Relaxed structures: Cmcm CrB(111) on P6422 TaSi2(0001)

7 cells of CrB(111) on 6 of TaSi2(0001), with [31-4] along [1-100]; the film is strained by +2.5% and −0.4% in the plane and −0.3% along its normal. The learned potential PET-MAD placed the film on the substrate, for up to three pairs of terminations. DFT then relaxed up to 6 Å on each side of the interface, with the rest of the substrate held and the rest of the film rigid, and the same atoms of each slab alone.

The interface (84 B, 84 Cr, 72 Si and 36 Ta atoms), relaxed in r2SCAN+rVV10:
276
Lattice="0 8.2571 0 -14.3016 0 0 0 0 38.4" pbc="T T F"
Si -10.694 0.728 7.612
Si -5.927 0.728 7.612
Si -1.16 0.728 7.612
Si -10.762 3.403 7.613
Si -5.995 3.403 7.613
Si -1.228 3.403 7.613
Si -13.078 4.857 7.612
Si -8.311 4.857 7.612
Si -3.544 4.857 7.612
Si -13.146 7.532 7.613
Si -8.379 7.532 7.613
Si -3.612 7.532 7.613
Ta -13.109 2.064 7.72
Ta -8.341 2.064 7.72
Ta -3.574 2.064 7.72
Ta -10.725 6.193 7.72
Ta -5.958 6.193 7.72
Ta -1.191 6.193 7.72
Ta -11.919 0 9.813
Ta -7.152 0 9.813
Ta -2.385 0 9.813
Si -9.535 1.307 9.816
Si -4.768 1.307 9.816
Si -0.001 1.307 9.816
Si -11.915 2.818 9.816
Si -7.148 2.818 9.816
Si -2.38 2.818 9.816
Ta -9.535 4.128 9.813
Ta -4.768 4.128 9.813
Ta -0.001 4.128 9.813
Si -11.919 5.436 9.816
Si -7.152 5.436 9.816
Si -2.385 5.436 9.816
Si -14.298 6.946 9.816
Si -9.531 6.946 9.816
Si -4.764 6.946 9.816
Si -13.162 0.665 11.983
Si -8.395 0.665 11.983
Si -3.627 0.665 11.983
Ta -10.726 2.064 11.979
Ta -5.959 2.064 11.979
Ta -1.192 2.064 11.979
Si -13.059 3.466 11.982
Si -8.292 3.466 11.982
Si -3.525 3.466 11.982
Si -10.778 4.794 11.983
Si -6.011 4.794 11.983
Si -1.244 4.794 11.983
Ta -13.11 6.193 11.979
Ta -8.343 6.193 11.979
Ta -3.576 6.193 11.979
Si -10.675 7.595 11.982
Si -5.908 7.595 11.982
Si -1.141 7.595 11.982
Si -10.676 0.649 14.15
Si -5.904 0.667 14.162
Si -1.147 0.651 14.168
Ta -13.111 2.05 14.177
Ta -8.339 2.07 14.171
Ta -3.574 2.074 14.175
Si -10.793 3.465 14.168
Si -6.001 3.484 14.192
Si -1.254 3.469 14.182
Si -13.071 4.773 14.16
Si -8.288 4.785 14.16
Si -3.541 4.783 14.185
Ta -10.734 6.184 14.165
Ta -5.966 6.21 14.177
Ta -1.201 6.183 14.173
Si -13.178 7.59 14.167
Si -8.404 7.606 14.159
Si -3.631 7.61 14.178
Ta -11.921 0.003 16.346
Si -9.588 1.325 16.313
Si -11.944 5.404 16.329
Si -7.177 5.454 16.331
Si -9.557 6.98 16.327
Ta -7.164 0.007 16.358
Si -0.021 1.294 16.36
Si -4.789 1.351 16.356
Si -11.924 2.812 16.379
Si -2.388 2.831 16.4
Si -7.178 2.87 16.383
Ta -14.287 4.113 16.364
Ta -9.54 4.142 16.36
Ta -4.79 4.149 16.442
Si -2.406 5.448 16.369
Si -0.008 6.921 16.37
Si -4.771 6.978 16.389
Ta -2.383 8.249 16.36
Si -8.426 0.75 18.446
Ta -8.372 6.305 18.434
Si -13.252 0.445 18.468
Si -3.576 0.873 18.476
Ta -10.801 1.952 18.538
Ta -6.015 2.169 18.535
Si -1.244 4.75 18.489
Si -10.68 4.981 18.454
Ta -1.147 2.042 18.618
Si -8.497 3.272 18.611
Si -6.089 5.107 18.588
Ta -13.135 6.043 18.562
Ta -3.527 6.323 18.594
Si -10.813 7.463 18.616
Si -1.161 7.545 18.617
Si -5.799 7.83 18.559
Si -13.053 3.315 18.661
Si -3.53 3.615 18.674
B -9.856 6.001 20.227
B -3.798 0.023 20.312
B -7.698 1.339 20.273
B -1.735 3.707 20.273
B -13.905 7.383 20.314
B -11.924 2.582 20.431
Cr -3.333 2.117 20.508
B -5.73 4.797 20.519
Cr -1.195 5.872 20.508
Cr -9.359 8.147 20.458
Cr -7.318 3.439 20.642
Cr -11.466 4.559 20.587
Cr -5.378 6.809 20.626
Cr -13.45 1.166 20.65
Cr -1.593 0.074 20.928
Cr -13.868 3.648 20.909
Cr -11.765 7.159 20.943
B -11.291 1.032 20.959
Cr -5.669 1.129 20.996
B -1.15 2.183 20.98
Cr -9.683 2.448 20.967
B -5.182 3.241 20.969
B -9.297 4.524 21.015
Cr -3.621 4.725 20.991
B -13.376 5.785 20.969
Cr -7.719 5.906 21.006
B -3.183 6.81 20.986
B -7.258 8.013 20.981
B -12.407 0.475 22.306
B -2.254 1.644 22.292
B -6.304 2.777 22.327
B -10.401 4.013 22.32
B -0.197 5.214 22.274
B -4.275 6.328 22.335
B -8.388 7.539 22.281
Cr -1.777 3.733 22.448
Cr -9.963 6.099 22.444
Cr -3.812 0.152 22.46
Cr -7.906 1.362 22.464
Cr -11.982 2.562 22.491
Cr -14.027 7.296 22.461
Cr -5.851 4.863 22.551
Cr -12.369 5.16 22.847
Cr -10.306 0.426 22.86
Cr -0.118 1.608 22.859
Cr -4.185 2.735 22.879
Cr -8.28 3.956 22.887
Cr -2.144 6.304 22.868
Cr -6.261 7.461 22.887
B -1.665 0.132 23.031
B -13.926 3.691 23.019
B -11.872 7.224 23.041
B -5.752 1.278 23.059
B -9.831 2.496 23.054
B -3.7 4.824 23.063
B -7.816 6.033 23.056
B -6.908 0.784 24.293
B -10.977 1.968 24.288
B -0.767 3.156 24.279
B -4.84 4.313 24.31
B -8.956 5.515 24.29
B -13.026 6.692 24.278
B -2.807 7.863 24.285
Cr -12.533 0.514 24.441
Cr -2.318 1.685 24.44
Cr -10.499 4.05 24.45
Cr -0.278 5.231 24.433
Cr -8.459 7.587 24.446
Cr -6.403 2.857 24.452
Cr -4.358 6.397 24.455
Cr -4.748 0.733 24.85
Cr -8.834 1.913 24.85
Cr -12.921 3.092 24.85
Cr -2.705 4.272 24.85
Cr -6.791 5.451 24.85
Cr -10.877 6.631 24.85
Cr -0.662 7.81 24.85
B -10.394 0.451 25.012
B -0.179 1.63 25.012
B -4.265 2.81 25.012
B -8.351 3.99 25.012
B -12.437 5.169 25.012
B -2.222 6.349 25.012
B -6.308 7.528 25.012
B -1.321 1.108 26.262
B -5.407 2.288 26.262
B -9.493 3.467 26.262
B -13.579 4.647 26.262
B -3.364 5.826 26.262
B -7.45 7.006 26.262
B -11.536 8.185 26.262
Cr -6.965 0.826 26.426
Cr -11.052 2.005 26.426
Cr -0.836 3.185 26.426
Cr -4.922 4.364 26.426
Cr -9.009 5.544 26.426
Cr -13.095 6.724 26.426
Cr -2.879 7.903 26.426
Cr -13.475 1.045 26.81
Cr -3.259 2.225 26.81
Cr -7.345 3.404 26.81
Cr -11.432 4.584 26.81
Cr -1.216 5.763 26.81
Cr -5.302 6.943 26.81
Cr -9.389 8.123 26.81
B -4.823 0.769 26.973
B -8.909 1.948 26.973
B -12.995 3.128 26.973
B -2.78 4.308 26.973
B -6.866 5.487 26.973
B -10.952 6.667 26.973
B -0.737 7.846 26.973
B -5.952 0.249 28.23
B -10.038 1.428 28.23
B -14.124 2.608 28.23
B -3.909 3.787 28.23
B -7.995 4.967 28.23
B -12.081 6.146 28.23
B -1.866 7.326 28.23
Cr -1.407 1.154 28.428
Cr -5.493 2.334 28.428
Cr -9.579 3.513 28.428
Cr -13.665 4.693 28.428
Cr -3.45 5.873 28.428
Cr -7.536 7.052 28.428
Cr -11.622 8.232 28.428
Cr -3.805 0.19 28.732
Cr -7.891 1.369 28.732
Cr -11.977 2.549 28.732
Cr -1.762 3.729 28.732
Cr -5.848 4.908 28.732
Cr -9.934 6.088 28.732
Cr -14.02 7.267 28.732
B -13.581 1.087 28.942
B -3.366 2.267 28.942
B -7.452 3.446 28.942
B -11.538 4.626 28.942
B -1.323 5.806 28.942
B -5.409 6.985 28.942
B -9.495 8.165 28.942
Cr -6.029 0.323 30.301
Cr -10.115 1.502 30.301
Cr -14.201 2.682 30.301
Cr -3.986 3.862 30.301
Cr -8.072 5.041 30.301
Cr -12.158 6.221 30.301
Cr -1.942 7.4 30.301
B -0.319 0.559 30.425
B -4.406 1.738 30.425
B -8.492 2.918 30.425
B -12.578 4.098 30.425
B -2.362 5.277 30.425
B -6.449 6.457 30.425
B -10.535 7.636 30.425
Cr -12.48 0.519 30.56
Cr -2.264 1.699 30.56
Cr -6.35 2.878 30.56
Cr -10.437 4.058 30.56
Cr -0.221 5.238 30.56
Cr -4.307 6.417 30.56
Cr -8.393 7.597 30.56
B -3.797 0.181 30.881
B -7.883 1.36 30.881
B -11.97 2.54 30.881
B -1.754 3.719 30.881
B -5.84 4.899 30.881
B -9.927 6.079 30.881
B -14.013 7.258 30.881

The slab of P6422 TaSi2(0001) alone (72 Si and 36 Ta atoms), relaxed in r2SCAN+rVV10:
108
Lattice="0 8.2571 0 -14.3016 0 0 0 0 24" pbc="T T F"
Si -10.694 0.728 6.539
Si -5.927 0.728 6.539
Si -1.16 0.728 6.539
Si -10.762 3.403 6.539
Si -5.995 3.403 6.539
Si -1.228 3.403 6.539
Si -13.078 4.857 6.539
Si -8.311 4.857 6.539
Si -3.544 4.857 6.539
Si -13.146 7.532 6.539
Si -8.379 7.532 6.539
Si -3.612 7.532 6.539
Ta -13.109 2.064 6.647
Ta -8.341 2.064 6.647
Ta -3.574 2.064 6.647
Ta -10.725 6.193 6.647
Ta -5.958 6.193 6.647
Ta -1.191 6.193 6.647
Ta -11.919 0 8.74
Ta -7.152 0 8.74
Ta -2.385 0 8.74
Si -9.535 1.307 8.743
Si -4.768 1.307 8.743
Si -0.001 1.307 8.743
Si -11.915 2.818 8.743
Si -7.148 2.818 8.743
Si -2.38 2.818 8.743
Ta -9.535 4.128 8.74
Ta -4.768 4.128 8.74
Ta -0.001 4.128 8.74
Si -11.919 5.436 8.743
Si -7.152 5.436 8.743
Si -2.385 5.436 8.743
Si -14.298 6.946 8.743
Si -9.531 6.946 8.743
Si -4.764 6.946 8.743
Si -13.162 0.665 10.91
Si -8.395 0.665 10.91
Si -3.627 0.665 10.91
Ta -10.726 2.064 10.906
Ta -5.959 2.064 10.906
Ta -1.192 2.064 10.906
Si -13.059 3.466 10.908
Si -8.292 3.466 10.908
Si -3.525 3.466 10.908
Si -10.778 4.794 10.91
Si -6.011 4.794 10.91
Si -1.244 4.794 10.91
Ta -13.11 6.193 10.906
Ta -8.343 6.193 10.906
Ta -3.576 6.193 10.906
Si -10.675 7.595 10.908
Si -5.908 7.595 10.908
Si -1.141 7.595 10.908
Si -10.668 0.662 13.101
Si -5.899 0.667 13.097
Si -1.135 0.667 13.099
Ta -13.107 2.06 13.087
Ta -8.333 2.067 13.096
Ta -3.568 2.067 13.095
Si -10.78 3.469 13.098
Si -6.024 3.47 13.126
Si -1.244 3.474 13.103
Si -13.059 4.784 13.103
Si -8.276 4.789 13.125
Si -3.523 4.79 13.1
Ta -10.734 6.192 13.094
Ta -5.969 6.193 13.097
Ta -1.196 6.198 13.088
Si -13.168 7.591 13.098
Si -8.403 7.592 13.097
Si -3.635 7.596 13.102
Ta -7.152 0.001 15.257
Ta -2.377 0.01 15.274
Si -9.508 1.279 15.293
Si -4.766 1.32 15.288
Si -0.002 1.284 15.298
Si -11.904 2.8 15.278
Si -2.382 2.871 15.294
Ta -9.54 4.106 15.295
Ta 0 4.13 15.294
Ta -4.763 4.153 15.3
Si -11.919 5.388 15.293
Si -2.398 5.458 15.28
Si -9.536 6.939 15.286
Si -14.3 6.973 15.299
Si -4.796 6.981 15.299
Ta -11.925 8.249 15.272
Si -7.143 2.825 15.357
Si -7.161 5.437 15.357
Ta -10.742 1.928 17.364
Ta -5.821 2.114 17.418
Ta -1.14 2.172 17.373
Ta -13.159 6.082 17.373
Ta -8.484 6.149 17.416
Ta -3.557 6.33 17.366
Si -3.493 0.834 17.504
Si -13.005 3.293 17.5
Si -1.293 4.968 17.503
Si -10.811 7.423 17.501
Si -13.11 0.604 17.604
Si -8.128 0.835 17.594
Si -3.439 3.552 17.592
Si -10.859 4.699 17.589
Si -6.185 7.447 17.606
Si -1.192 7.652 17.605
Si -8.713 3.567 17.794
Si -5.573 4.689 17.808

The strained slab of Cmcm CrB(111) alone (84 B and 84 Cr atoms), relaxed in r2SCAN+rVV10:
168
Lattice="0 8.2571 0 -14.3016 0 0 0 0 24" pbc="T T F"
B -3.921 0.21 6.732
B -8.007 1.389 6.732
B -12.093 2.569 6.732
B -1.878 3.749 6.732
B -5.964 4.928 6.732
B -10.05 6.108 6.732
B -14.136 7.287 6.732
Cr -13.642 1.061 7.072
Cr -3.426 2.24 7.072
Cr -7.513 3.42 7.072
Cr -11.599 4.6 7.072
Cr -1.383 5.779 7.072
Cr -5.47 6.959 7.072
Cr -9.556 8.138 7.072
B -11.488 1.002 7.166
B -1.272 2.181 7.166
B -5.358 3.361 7.166
B -9.444 4.54 7.166
B -13.531 5.72 7.166
B -3.315 6.9 7.166
B -7.401 8.079 7.166
Cr -1.706 0.06 7.322
Cr -5.792 1.239 7.322
Cr -9.879 2.419 7.322
Cr -13.965 3.598 7.322
Cr -3.749 4.778 7.322
Cr -7.835 5.958 7.322
Cr -11.922 7.137 7.322
B -12.523 0.469 8.663
B -2.308 1.649 8.663
B -6.394 2.828 8.663
B -10.48 4.008 8.663
B -0.265 5.187 8.663
B -4.351 6.367 8.663
B -8.437 7.546 8.663
Cr -3.917 0.183 8.896
Cr -8.003 1.362 8.896
Cr -12.089 2.542 8.896
Cr -1.874 3.721 8.896
Cr -5.96 4.901 8.896
Cr -10.046 6.08 8.896
Cr -14.132 7.26 8.896
Cr -10.397 0.412 9.183
Cr -0.181 1.592 9.183
Cr -4.267 2.772 9.183
Cr -8.354 3.951 9.183
Cr -12.44 5.131 9.183
Cr -2.224 6.31 9.183
Cr -6.31 7.49 9.183
B -1.757 0.132 9.396
B -5.843 1.312 9.396
B -9.929 2.491 9.396
B -14.016 3.671 9.396
B -3.8 4.851 9.396
B -7.886 6.03 9.396
B -11.972 7.21 9.397
B -6.976 0.793 10.653
B -11.063 1.973 10.653
B -0.847 3.153 10.653
B -4.933 4.332 10.653
B -9.019 5.512 10.653
B -13.106 6.691 10.653
B -2.89 7.871 10.653
Cr -12.614 0.513 10.804
Cr -2.399 1.693 10.804
Cr -6.485 2.872 10.804
Cr -10.571 4.052 10.804
Cr -0.356 5.231 10.804
Cr -4.442 6.411 10.804
Cr -8.528 7.59 10.804
Cr -4.835 0.732 11.213
Cr -8.921 1.912 11.213
Cr -13.007 3.091 11.213
Cr -2.792 4.271 11.213
Cr -6.878 5.451 11.213
Cr -10.964 6.63 11.213
Cr -0.749 7.81 11.213
B -10.481 0.45 11.376
B -0.266 1.63 11.376
B -4.352 2.809 11.376
B -8.438 3.989 11.376
B -12.524 5.168 11.376
B -2.309 6.348 11.376
B -6.395 7.528 11.376
B -1.408 1.107 12.625
B -5.494 2.287 12.625
B -9.58 3.466 12.625
B -13.666 4.646 12.625
B -3.451 5.826 12.625
B -7.537 7.005 12.625
B -11.623 8.185 12.625
Cr -7.052 0.825 12.788
Cr -11.139 2.005 12.788
Cr -0.923 3.184 12.788
Cr -5.009 4.364 12.788
Cr -9.095 5.543 12.788
Cr -13.182 6.723 12.788
Cr -2.966 7.902 12.788
Cr -13.562 1.044 13.173
Cr -3.346 2.224 13.173
Cr -7.432 3.404 13.173
Cr -11.518 4.583 13.173
Cr -1.303 5.763 13.173
Cr -5.389 6.942 13.173
Cr -9.475 8.122 13.173
B -4.91 0.768 13.335
B -8.996 1.948 13.335
B -13.082 3.127 13.335
B -2.867 4.307 13.335
B -6.953 5.486 13.335
B -11.039 6.666 13.335
B -0.823 7.846 13.335
B -6.039 0.248 14.593
B -10.125 1.427 14.593
B -14.211 2.607 14.593
B -3.996 3.787 14.593
B -8.082 4.966 14.593
B -12.168 6.146 14.593
B -1.952 7.325 14.593
Cr -1.494 1.154 14.791
Cr -5.58 2.333 14.791
Cr -9.666 3.513 14.791
Cr -13.752 4.692 14.791
Cr -3.537 5.872 14.791
Cr -7.623 7.051 14.791
Cr -11.709 8.231 14.791
Cr -3.892 0.189 15.095
Cr -7.978 1.369 15.095
Cr -12.064 2.548 15.095
Cr -1.848 3.728 15.095
Cr -5.935 4.908 15.095
Cr -10.021 6.087 15.095
Cr -14.107 7.267 15.095
B -13.668 1.086 15.305
B -3.453 2.266 15.305
B -7.539 3.446 15.305
B -11.625 4.625 15.305
B -1.41 5.805 15.305
B -5.496 6.984 15.305
B -9.582 8.164 15.305
Cr -6.115 0.322 16.664
Cr -10.202 1.502 16.664
Cr -14.288 2.681 16.664
Cr -4.072 3.861 16.664
Cr -8.159 5.041 16.664
Cr -12.245 6.22 16.664
Cr -2.029 7.4 16.664
B -0.406 0.558 16.788
B -4.492 1.738 16.788
B -8.579 2.917 16.788
B -12.665 4.097 16.788
B -2.449 5.277 16.788
B -6.536 6.456 16.788
B -10.622 7.636 16.788
Cr -12.567 0.519 16.923
Cr -2.351 1.698 16.923
Cr -6.437 2.878 16.923
Cr -10.523 4.057 16.923
Cr -0.308 5.237 16.923
Cr -4.394 6.417 16.923
Cr -8.48 7.596 16.923
B -3.884 0.18 17.244
B -7.97 1.359 17.244
B -12.057 2.539 17.244
B -1.841 3.719 17.244
B -5.927 4.898 17.244
B -10.013 6.078 17.244
B -14.1 7.257 17.244
